Relaxed surfaces of LiNbMoO6 (P-421m)

Miller indices refer to the conventional cell with roughly a = 4.7 Å, c = 9.2 Å. A slab's termination, or an adsorbate's site, needn't be the most stable one. Unless it was free, the lattice is the bulk crystal's, which may come from another functional.

A (001) slab (4 Li, 4 Mo, 4 Nb and 24 O atoms), relaxed in r2SCAN+rVV10:
36
Lattice="4.6615 0 0 0 4.6615 0 0 0 31.5927" pbc="T T F"
Li 2.331 0 7.578
O 0.952 1.379 7.554
O 3.71 3.283 7.554
Mo 0 2.331 8.627
O 3.326 0.995 9.068
O 1.335 3.666 9.068
Nb 2.331 0 10.398
O 0.919 1.412 10.46
O 3.743 3.25 10.46
O 3.249 0.918 11.943
O 1.412 3.743 11.943
Nb 0 2.331 12.01
O 0.999 1.332 13.326
O 3.663 3.329 13.326
Mo 2.331 0 13.745
O 3.266 0.935 14.856
O 1.396 3.726 14.856
Li 0 2.331 15.01
Li 2.331 0 16.583
O 0.935 1.396 16.737
O 3.726 3.266 16.737
Mo 0 2.331 17.848
O 3.329 0.999 18.267
O 1.332 3.663 18.267
Nb 2.331 0 19.582
O 0.918 1.412 19.65
O 3.743 3.249 19.65
O 3.25 0.919 21.133
O 1.412 3.743 21.133
Nb 0 2.331 21.195
O 0.995 1.335 22.524
O 3.666 3.326 22.524
Mo 2.331 0 22.965
O 3.283 0.952 24.039
Li 0 2.331 24.014
O 1.379 3.71 24.039

A (001) slab (6 Li, 6 Mo, 6 Nb and 36 O atoms), relaxed in r2SCAN+rVV10 with the first 24 atoms held:
54
Lattice="4.6615 0 0 0 4.6615 0 0 0 40.7775" pbc="T T F"
O 3.266 0.935 14.854
O 1.396 3.727 14.854
Li 0 2.331 15.018
Li 2.331 0 16.575
O 0.935 1.396 16.738
O 3.727 3.266 16.738
Mo 0 2.331 17.851
O 3.328 0.997 18.261
O 1.334 3.664 18.261
Nb 2.331 0 19.57
O 0.919 1.412 19.648
O 3.742 3.25 19.648
O 3.25 0.919 21.129
O 1.412 3.742 21.129
Nb 0 2.331 21.208
O 0.997 1.334 22.517
O 3.664 3.328 22.517
Mo 2.331 0 22.926
O 3.266 0.935 24.039
O 1.396 3.727 24.039
Li 0 2.331 24.203
Li 2.331 0 25.759
O 0.935 1.396 25.923
O 3.727 3.266 25.923
Li 2.331 0 7.577
O 0.952 1.379 7.553
O 3.71 3.283 7.553
Mo 0 2.331 8.626
O 3.326 0.995 9.067
O 1.335 3.666 9.067
Nb 2.331 0 10.397
O 0.919 1.412 10.459
O 3.743 3.25 10.459
O 3.249 0.919 11.942
O 1.412 3.743 11.942
Nb 0 2.331 12.01
O 0.998 1.332 13.325
O 3.663 3.329 13.325
Mo 2.331 0 13.742
Mo 0 2.331 27.035
O 3.329 0.998 27.453
O 1.332 3.663 27.453
Nb 2.331 0 28.768
O 0.919 1.412 28.836
O 3.743 3.249 28.836
O 3.25 0.919 30.319
O 1.412 3.743 30.319
Nb 0 2.331 30.381
O 0.995 1.335 31.711
O 3.666 3.326 31.711
Mo 2.331 0 32.151
O 3.283 0.952 33.225
Li 0 2.331 33.2
O 1.379 3.71 33.225
